Relaxed surfaces of Zr3TaC4 (Cmmm)

Miller indices refer to the conventional cell with roughly a = 6.6 Å, b = 9.3 Å, c = 3.3 Å. A slab's termination, or an adsorbate's site, needn't be the most stable one. Unless it was free, the lattice is the bulk crystal's, which may come from another functional.

A (201) slab (16 C, 4 Ta and 12 Zr atoms), relaxed in r2SCAN:
32
Lattice="6.5625 0 0 0.0091 6.5625 0 0 0 22.0596" pbc="T T F"
C 6.516 3.325 7.539
C 3.334 6.511 7.539
C 6.52 6.511 7.536
Zr 1.643 1.641 7.634
Zr 4.92 1.64 7.597
C 3.323 3.319 7.602
Zr 1.646 4.917 7.597
Ta 4.926 4.919 7.751
C 4.887 1.676 9.843
C 1.683 4.885 9.843
C 4.9 4.893 9.814
Zr 0.012 0.012 9.898
Zr 3.274 0.009 9.891
C 1.677 1.674 9.886
Zr 0.014 3.274 9.891
Ta 3.271 3.267 9.887
C 0.033 0.033 12.246
C 3.249 0.041 12.217
Ta 1.661 1.659 12.173
Zr 4.919 1.652 12.168
C 0.045 3.249 12.217
C 3.256 3.251 12.173
Zr 1.659 4.917 12.168
Zr 4.92 4.914 12.161
Ta 0.007 0.007 14.309
Zr 3.29 3.285 14.425
Zr 3.286 0.008 14.463
C 1.609 1.607 14.458
C 4.979 1.601 14.521
Zr 0.013 3.286 14.463
C 1.608 4.977 14.521
C 4.984 4.977 14.523

A (201) slab with H added as an adsorbate (16 C, 1 H, 4 Ta and 12 Zr atoms), relaxed in r2SCAN with the first 16 atoms held:
33
Lattice="6.5625 0 0 0.0091 6.5625 0 0 0 22.0596" pbc="T T F"
Zr 4.92 1.64 6.347
C 6.516 3.325 6.289
Zr 1.646 4.917 6.347
C 3.334 6.511 6.289
C 6.52 6.511 6.286
Zr 1.643 1.641 6.384
C 3.323 3.319 6.352
Ta 4.926 4.919 6.501
Zr 0.012 0.012 8.648
Zr 3.274 0.009 8.641
C 1.677 1.674 8.636
C 4.887 1.676 8.593
Zr 0.014 3.274 8.641
Ta 3.271 3.267 8.637
C 1.683 4.885 8.593
C 4.9 4.893 8.564
Ta 1.663 1.66 10.89
Zr 4.92 1.653 10.909
C 3.263 3.257 10.919
Zr 1.661 4.917 10.909
Zr 4.918 4.911 10.918
C 0.032 0.031 11
C 3.256 0.038 10.972
C 0.043 3.255 10.973
Ta 0.058 0.056 13.046
Zr 3.266 0.032 13.183
C 1.615 1.61 13.224
Zr 0.04 3.264 13.185
Zr 3.262 3.254 13.15
C 4.991 1.607 13.265
C 1.618 4.985 13.265
C 4.988 4.977 13.321
H 4.773 4.816 14.413
